Relaxed point defects in Ge6Pt5LuAuTi5 (R3m)

Each is one defect in a periodic cell, named by the atoms that it adds and removes. Nearby atoms may have rearranged, and its site needn't be the most stable one. Unless it was free, the lattice is the bulk crystal's, which may come from another functional.

One interstitial He atom (Au4Ge24HeLu4Pt20Ti20), relaxed in r2SCAN with the lattice free:
73
Lattice="-4.2499 -7.3595 0.006 -4.2508 7.36 -0.0061 -2.1253 -1.2095 -20.5194" pbc="T T T"
Pt -6.373 -3.649 -19.756
Pt -8.498 0.031 -19.76
Pt -4.248 0.031 -19.76
Pt -6.373 3.711 -19.763
Lu -6.372 -6.101 -18.49
Lu -8.498 -2.42 -18.494
Lu -4.247 -2.421 -18.493
Lu -6.373 1.259 -18.496
Ge -6.374 -3.647 -16.929
Ge -8.498 0.033 -16.931
Ge -4.248 0.034 -16.931
Ge -6.373 3.713 -16.934
Au -4.248 -4.871 -16.209
Au -6.373 -1.192 -16.212
Au -2.123 -1.192 -16.212
Au -4.248 2.489 -16.211
Ti -6.372 -6.101 -14.942
Ti -8.498 -2.419 -14.946
Ti -4.248 -2.42 -14.945
Ti -6.374 1.259 -14.948
Ge -4.247 -4.895 -13.558
Ge -6.371 -1.218 -13.561
Ge -2.124 -1.218 -13.561
Ge -4.247 2.463 -13.562
Pt -6.372 -3.672 -12.812
Pt -8.498 0.008 -12.832
Pt -4.247 0.007 -12.815
Pt -6.373 3.688 -12.818
Ti -6.373 -6.126 -11.979
Ti -8.497 -2.447 -11.982
Ti -4.247 -2.447 -11.979
Ti -6.372 1.233 -11.985
Ge -8.497 0.006 -10.284
Ge -6.376 -3.676 -10.24
Ge -4.247 0.01 -10.243
Ge -6.369 3.684 -10.246
Pt -4.247 -2.447 -9.414
Pt -6.369 1.235 -9.418
Pt -2.125 1.235 -9.418
Pt -4.247 4.909 -9.422
Ti -4.247 -4.887 -8.566
Ti -6.361 -1.225 -8.569
Ti -2.132 -1.225 -8.569
Ti -4.247 2.461 -8.568
He -8.498 0.008 -7.697
Ge -4.247 -2.445 -6.824
Ge -6.345 1.251 -6.818
Ge -2.149 1.251 -6.818
Ge -4.247 4.884 -6.821
Pt -4.247 -4.893 -6.004
Pt -6.368 -1.22 -6.007
Pt -2.126 -1.22 -6.007
Pt -4.247 2.462 -6.002
Ti -6.367 -3.667 -5.136
Ti -8.497 0.01 -5.131
Ti -4.247 0.004 -5.139
Ti -6.377 3.692 -5.142
Ge -4.247 -4.894 -3.419
Ge -6.371 -1.216 -3.422
Ge -2.123 -1.216 -3.422
Ge -4.247 2.464 -3.423
Pt -6.371 -3.668 -2.594
Pt -8.497 0.012 -2.598
Pt -4.247 0.011 -2.597
Pt -6.373 3.692 -2.6
Ti -4.247 -2.441 -1.721
Ti -6.372 1.239 -1.725
Ti -2.122 1.238 -1.725
Ti -4.247 4.918 -1.728
Ge -4.247 -7.347 -0.006
Ge -6.372 -3.667 -0.009
Ge -2.122 -3.667 -0.009
Ge -4.247 0.013 -0.012
